Relaxed surfaces of Ti5Sb3Rh (P63/mcm)

Miller indices refer to the conventional cell with roughly a = 8.2 Å, c = 5.5 Å. A slab's termination, or an adsorbate's site, needn't be the most stable one. Unless it was free, the lattice is the bulk crystal's, which may come from another functional.

A (10-10) slab (4 Rh, 12 Sb and 20 Ti atoms), relaxed in PBEsol with the first 12 atoms held:
36
Lattice="5.4565 0 0 0 8.1536 0 0 0 27.228" pbc="T T F"
Ti 4.092 2.99 11.965
Ti 1.364 5.163 11.965
Ti 0 0 12.437
Ti 2.728 0 12.437
Sb 1.364 2.499 12.817
Sb 4.092 5.655 12.817
Sb 4.092 1.578 14.411
Sb 1.364 6.576 14.411
Ti 0 4.077 14.791
Ti 2.728 4.077 14.791
Ti 1.364 1.087 15.263
Ti 4.092 7.067 15.263
Sb 1.364 2.354 7.246
Sb 4.092 5.799 7.246
Ti 0 0 7.927
Ti 2.728 0 7.927
Ti 4.092 2.939 8.016
Ti 1.364 5.214 8.016
Rh 0 4.077 9.717
Rh 2.728 4.077 9.717
Sb 4.092 0.99 10.125
Sb 1.364 7.163 10.125
Ti 1.364 1.908 10.166
Ti 4.092 6.246 10.166
Ti 4.092 2.169 17.062
Sb 1.364 3.086 17.103
Sb 4.092 5.067 17.103
Ti 1.364 5.985 17.062
Rh 0 0 17.511
Rh 2.728 0 17.511
Ti 1.364 1.138 19.212
Ti 4.092 7.016 19.212
Ti 0 4.077 19.301
Ti 2.728 4.077 19.301
Sb 4.092 1.722 19.982
Sb 1.364 6.431 19.982

A (11-20) slab (6 Rh, 18 Sb and 30 Ti atoms), relaxed in PBEsol with the first 20 atoms held:
54
Lattice="5.4565 0 0 0 14.1225 0 0 0 27.1999" pbc="T T F"
Ti 4.092 7.061 11.427
Ti 1.364 0 11.696
Sb 4.092 4.328 12.022
Sb 4.092 9.795 12.022
Ti 1.364 5.179 12.513
Ti 1.364 8.943 12.513
Sb 4.092 0 12.679
Ti 0 2.354 13.6
Ti 2.728 2.354 13.6
Rh 0 7.061 13.6
Rh 2.728 7.061 13.6
Ti 0 11.769 13.6
Ti 2.728 11.769 13.6
Sb 1.364 0 14.521
Ti 4.092 5.179 14.687
Ti 4.092 8.943 14.687
Sb 1.364 4.328 15.178
Sb 1.364 9.795 15.178
Ti 4.092 0 15.504
Ti 1.364 7.061 15.773
Ti 4.092 0 7.395
Sb 4.092 2.858 7.885
Sb 4.092 11.264 7.885
Ti 1.364 2.123 8.607
Sb 4.092 7.061 8.587
Ti 1.364 11.999 8.607
Rh 0.027 0 9.154
Rh 2.702 0 9.154
Ti 0.001 4.648 9.62
Ti 2.727 4.648 9.62
Ti 0.001 9.474 9.62
Ti 2.727 9.474 9.62
Sb 1.364 7.061 10.213
Ti 4.092 1.831 10.611
Ti 4.092 12.291 10.611
Sb 1.364 2.711 11.172
Sb 1.364 11.412 11.172
Sb 4.092 2.711 16.028
Sb 4.092 11.412 16.028
Ti 1.364 1.831 16.589
Ti 1.364 12.291 16.589
Sb 4.092 7.061 16.987
Ti 2.729 4.648 17.58
Ti 5.456 4.648 17.58
Ti 2.729 9.474 17.58
Ti 5.456 9.474 17.58
Rh 2.755 0 18.046
Rh 5.43 0 18.046
Ti 4.092 2.123 18.593
Sb 1.364 7.061 18.613
Ti 4.092 11.999 18.593
Sb 1.364 2.858 19.315
Sb 1.364 11.264 19.315
Ti 1.364 0 19.805

A (11-22) slab (10 Rh, 30 Sb and 50 Ti atoms), relaxed in PBEsol with the first 24 atoms held:
90
Lattice="9.8109 0 0 0 14.1225 0 0 0 25.0128" pbc="T T F"
Ti 1.308 5.179 10.768
Ti 1.308 8.943 10.768
Sb 6.076 7.061 10.861
Sb 9.451 0 11.885
Ti 4.408 1.882 11.977
Ti 4.408 12.24 11.977
Sb 8.905 4.328 12.25
Sb 8.905 9.795 12.25
Ti 3.729 7.061 12.431
Rh 6.069 0 12.506
Ti 1.164 2.354 12.506
Ti 6.069 4.707 12.506
Rh 1.164 7.061 12.506
Ti 6.069 9.415 12.506
Ti 1.164 11.769 12.506
Ti 8.41 7.061 12.581
Sb 3.234 4.328 12.762
Sb 3.234 9.795 12.762
Ti 7.731 1.882 13.036
Ti 7.731 12.24 13.036
Sb 2.688 0 13.128
Ti 1.02 5.179 14.244
Sb 6.063 7.061 14.152
Ti 1.02 8.943 14.244
Sb 6.097 0 7.452
Sb 5.746 4.42 7.502
Sb 5.746 9.702 7.502
Ti 1.642 1.661 7.742
Ti 1.642 12.461 7.742
Rh 3.345 0 7.784
Sb 0.186 4.199 7.92
Rh 7.9 7.061 7.891
Sb 0.186 9.923 7.92
Ti 7.76 2.38 8.082
Ti 2.989 4.587 8.141
Ti 2.989 9.535 8.141
Ti 7.76 11.742 8.082
Ti 5.598 7.061 8.23
Sb 9.385 0 8.404
Ti 0.583 7.061 8.353
Ti 4.593 2.13 8.638
Ti 4.593 11.993 8.638
Ti 7.823 5.064 9.498
Sb 3.065 7.061 9.485
Ti 7.823 9.059 9.498
Rh 4.863 0 10.047
Sb 2.44 2.745 10.122
Sb 2.44 11.377 10.122
Ti 2.061 0 10.227
Ti 7.271 0 10.235
Ti 9.429 2.33 10.202
Ti 4.557 4.72 10.235
Ti 4.557 9.402 10.235
Ti 9.429 11.793 10.202
Rh 9.238 7.061 10.31
Sb 6.605 2.743 10.536
Sb 6.605 11.38 10.536
Sb 5.534 2.743 14.477
Sb 5.534 11.38 14.477
Rh 2.901 7.061 14.703
Ti 0.267 0 14.786
Ti 4.867 0 14.777
Ti 2.71 2.33 14.811
Ti 7.581 4.72 14.778
Ti 7.581 9.402 14.778
Ti 2.71 11.793 14.811
Sb 9.699 2.745 14.891
Sb 9.699 11.377 14.891
Rh 7.276 0 14.966
Ti 4.315 5.064 15.515
Sb 9.074 7.061 15.528
Ti 4.315 9.059 15.515
Ti 7.546 2.13 16.375
Ti 7.546 11.993 16.375
Sb 2.754 0 16.609
Ti 1.745 7.061 16.659
Ti 6.541 7.061 16.783
Ti 4.379 2.38 16.93
Ti 9.15 4.587 16.872
Ti 9.15 9.535 16.872
Ti 4.379 11.742 16.93
Sb 2.142 4.199 17.093
Rh 4.239 7.061 17.122
Sb 2.142 9.923 17.093
Rh 8.794 0 17.228
Ti 0.686 1.661 17.271
Ti 0.686 12.461 17.271
Sb 6.393 4.42 17.511
Sb 6.393 9.702 17.511
Sb 6.042 0 17.56

A (0001) slab (4 Rh, 12 Sb and 20 Ti atoms), relaxed in PBEsol with the first 15 atoms held:
36
Lattice="8.1536 0 0 -4.0768 7.0612 0 0 0 25.6129" pbc="T T F"
Sb 3.156 0 11.442
Ti 5.98 0 11.442
Ti 1.087 1.882 11.442
Sb -1.578 2.733 11.442
Sb 2.499 4.328 11.442
Ti -2.99 5.179 11.442
Rh 0 0 12.806
Ti 4.077 2.354 12.806
Ti 0 4.707 12.806
Ti 2.173 0 14.171
Sb 4.997 0 14.171
Ti -1.087 1.882 14.171
Sb 1.578 2.733 14.171
Sb -2.499 4.328 14.171
Ti 2.99 5.179 14.171
Ti 0 4.707 7.687
Sb 4.986 0.083 8.502
Sb 1.655 2.702 8.502
Sb 5.589 4.277 8.502
Ti -1.009 1.906 8.918
Ti 2.931 5.234 8.918
Ti -1.922 6.982 8.918
Rh 0 0 9.987
Ti 4.077 2.354 10.002
Ti 0 4.707 10.109
Rh 0 0 15.436
Ti 4.077 2.354 15.525
Ti 0 4.707 15.638
Ti 6.022 0.091 16.757
Ti 1.144 1.801 16.757
Ti 5.064 5.17 16.757
Sb -1.523 2.805 17.153
Sb 2.409 4.339 17.153
Sb -0.886 6.978 17.153
Rh 0 0 18.028
Ti 4.077 2.354 17.984
